Relaxed surfaces of MoOF4 (I4)

Miller indices refer to the conventional cell with roughly a = 6.5 Å, c = 4.0 Å. A slab's termination, or an adsorbate's site, needn't be the most stable one. Unless it was free, the lattice is the bulk crystal's, which may come from another functional.

A (110) slab (12 F, 3 Mo and 3 O atoms), relaxed in r2SCAN:
18
Lattice="4.136 0 0 2.068 4.5475 0 0 0 26.8686" pbc="T T F"
F 4.14 0.814 7.305
F 2.071 2.948 8.076
Mo 3.743 0 8.9
O 4.135 4.542 8.894
F 4.139 1.595 9.725
F 2.077 3.721 10.494
F 2.075 0.821 11.837
F 4.143 2.95 12.614
O 0.001 0 13.434
Mo 1.676 0 13.434
F 2.075 1.597 14.255
F 4.143 3.727 15.032
F 4.145 0.826 16.375
F 2.071 2.952 17.144
O 2.067 0.005 17.974
Mo 3.743 0 17.969
F 4.139 1.6 18.792
F 2.072 3.733 19.563

A (120) slab (32 F, 8 Mo and 8 O atoms), relaxed in r2SCAN:
48
Lattice="4.136 0 0 0 14.3805 0 0 0 27.2158" pbc="T T F"
F 0.001 4.434 7.327
F 0.001 6.972 7.319
O 2.066 5.7 8.585
Mo 3.744 5.708 8.589
F 2.072 8.783 8.722
F 2.073 11.317 8.743
F 0.006 4.437 9.862
F 0.006 6.976 9.861
O 0 10.044 9.997
Mo 1.676 10.046 10.003
F 0.005 1.27 10.191
F 0.005 13.116 10.166
F 2.078 8.764 11.262
F 2.072 11.304 11.285
O 2.069 14.374 11.444
Mo 3.745 14.377 11.45
F 2.074 3.053 11.622
F 2.074 5.591 11.643
F 0.006 1.251 12.736
F 0.011 13.091 12.705
O 0 4.312 12.904
Mo 1.675 4.312 12.903
F 0.006 7.37 13.033
F 0.007 9.912 13.055
F 2.075 3.031 14.161
F 2.074 5.572 14.182
O 2.068 8.631 14.312
Mo 3.743 8.631 14.312
F 2.074 11.692 14.48
F 2.079 14.232 14.511
F 0.006 7.351 15.573
F 0.006 9.89 15.594
O 0.001 12.949 15.772
Mo 1.677 12.946 15.766
F 0.004 1.638 15.93
F 0.01 4.178 15.954
F 2.073 11.673 17.025
F 2.073 14.207 17.05
O 2.068 2.899 17.219
Mo 3.744 2.897 17.212
F 2.074 5.966 17.354
F 2.074 8.506 17.354
F 0.005 1.625 18.473
F 0.004 4.16 18.494
Mo 1.676 7.234 18.627
O 4.134 7.242 18.631
F 2.069 5.971 19.897
F 2.069 8.509 19.888

A (130) slab (24 F, 6 Mo and 6 O atoms), relaxed in r2SCAN:
36
Lattice="4.136 0 0 2.068 10.1686 0 0 0 27.6471" pbc="T T F"
F 4.138 5.025 7.317
F 4.138 7.535 7.698
O 2.067 6.083 8.754
Mo 3.744 6.091 8.758
F 2.072 9.099 9.331
F 4.14 1.436 9.711
F 4.144 4.64 9.821
F 4.144 7.149 10.21
O 4.136 10.165 10.772
Mo 5.812 10.167 10.778
F 2.074 3.005 11.363
F 2.075 5.515 11.752
F 2.078 8.718 11.84
F 4.141 1.06 12.227
Mo 1.675 4.066 12.813
O 4.136 4.066 12.813
F 4.142 7.075 13.386
F 4.143 9.586 13.775
F 2.075 2.616 13.872
F 2.074 5.127 14.261
O 2.068 8.136 14.834
Mo 3.743 8.136 14.834
F 4.141 0.974 15.42
F 4.146 3.484 15.807
F 4.143 6.688 15.895
F 4.142 9.197 16.284
O 2.068 2.037 16.875
Mo 3.744 2.035 16.869
F 2.076 5.053 17.437
F 2.076 7.562 17.826
F 4.14 0.598 17.936
F 4.14 3.104 18.316
Mo 1.676 6.112 18.889
O 4.135 6.12 18.893
F 2.07 4.668 19.949
F 2.07 7.177 20.331

A (100) slab (20 F, 5 Mo and 5 O atoms), relaxed in r2SCAN:
30
Lattice="4.136 0 0 0 6.4312 0 0 0 30.8629" pbc="T T F"
F 0.002 5.876 7.303
F 0.002 1.706 8.455
Mo 3.745 0.002 9.007
O 2.068 6.427 9
F 0.007 4.72 9.557
F 2.074 2.669 10.51
F 0.008 0.547 10.719
F 2.074 4.925 11.674
O 0 3.215 12.222
Mo 1.675 3.215 12.221
F 2.074 1.505 12.767
F 0.006 5.883 13.721
F 2.074 3.762 13.932
F 0.006 1.71 14.884
O 2.068 0 15.431
Mo 3.743 0 15.431
F 0.006 4.721 15.979
F 2.074 2.669 16.931
F 0.006 0.548 17.142
F 2.074 4.927 18.096
O 0 3.216 18.641
Mo 1.675 3.216 18.642
F 2.074 1.506 19.189
F 0.008 5.884 20.144
F 2.074 3.762 20.353
F 0.007 1.711 21.305
O 2.068 0.004 21.863
Mo 3.745 6.429 21.856
F 0.002 4.725 22.408
F 0.002 0.555 23.56
